Relaxed crystal structures

DyRhGe2 (Immm), relaxed in r2SCAN:
{"group": "Immm", "cell": {"a": 4.262, "b": 8.847, "c": 15.884}, "sites": [["Dy", "4g", 0, 0.2359, 0], ["Dy", "4i", 0, 0, 0.206], ["Rh", "8l", 0, 0.2482, 0.3536], ["Ge", "4i", 0, 0, 0.4215], ["Ge", "4j", 0.5, 0, 0.0774], ["Ge", "8l", 0, 0.3465, 0.1984]]}

DyRh3B (Pm-3m), relaxed in r2SCAN:
{"group": "Pm-3m", "cell": {"a": 4.17}, "sites": [["Dy", "1a", 0, 0, 0], ["B", "1b", 0.5, 0.5, 0.5], ["Rh", "3c", 0, 0.5, 0.5]]}

DyTaRh6 (Fm-3m), relaxed in r2SCAN:
{"group": "Fm-3m", "cell": {"a": 7.855}, "sites": [["Dy", "4a", 0, 0, 0], ["Ta", "4b", 0.5, 0.5, 0.5], ["Rh", "24d", 0, 0.25, 0.25]]}

DyRhPd6 (Fm-3m), relaxed in r2SCAN:
{"group": "Fm-3m", "cell": {"a": 7.954}, "sites": [["Dy", "4a", 0, 0, 0], ["Rh", "4b", 0.5, 0.5, 0.5], ["Pd", "24d", 0, 0.25, 0.25]]}

DyRhPt6 (Fm-3m), relaxed in r2SCAN:
{"group": "Fm-3m", "cell": {"a": 7.996}, "sites": [["Dy", "4a", 0, 0, 0], ["Rh", "4b", 0.5, 0.5, 0.5], ["Pt", "24d", 0, 0.25, 0.25]]}

DyNbRh6 (Fm-3m), relaxed in r2SCAN:
{"group": "Fm-3m", "cell": {"a": 7.86}, "sites": [["Dy", "4a", 0, 0, 0], ["Nb", "4b", 0.5, 0.5, 0.5], ["Rh", "24d", 0, 0.25, 0.25]]}

DyRh4In3 (Im-3m), relaxed in r2SCAN:
{"group": "Im-3m", "cell": {"a": 6.495}, "sites": [["Dy", "2a", 0, 0, 0], ["In", "6b", 0, 0.5, 0.5], ["Rh", "8c", 0.25, 0.25, 0.25]]}

DyRh4Tl3 (Im-3m), relaxed in r2SCAN:
{"group": "Im-3m", "cell": {"a": 6.591}, "sites": [["Dy", "2a", 0, 0, 0], ["Tl", "6b", 0, 0.5, 0.5], ["Rh", "8c", 0.25, 0.25, 0.25]]}

DyRh4In3 (P4/mmm), relaxed in r2SCAN:
{"group": "P4/mmm", "cell": {"a": 6.332, "c": 3.423}, "sites": [["Dy", "1a", 0, 0, 0], ["In", "1c", 0.5, 0.5, 0], ["In", "2f", 0, 0.5, 0], ["Rh", "4k", 0.2564, 0.2564, 0.5]]}

DyRh4In3 (P4/mmm), relaxed in r2SCAN:
{"group": "P4/mmm", "cell": {"a": 4.509, "c": 6.744}, "sites": [["Dy", "1a", 0, 0, 0], ["In", "1c", 0.5, 0.5, 0], ["In", "1b", 0, 0, 0.5], ["In", "1d", 0.5, 0.5, 0.5], ["Rh", "4i", 0, 0.5, 0.2614]]}

DyRh4In3 (I4/mmm), relaxed in r2SCAN:
{"group": "I4/mmm", "cell": {"a": 6.396, "c": 6.7}, "sites": [["Dy", "2a", 0, 0, 0], ["Rh", "8f", 0.25, 0.25, 0.25], ["In", "2b", 0, 0, 0.5], ["In", "4c", 0, 0.5, 0]]}
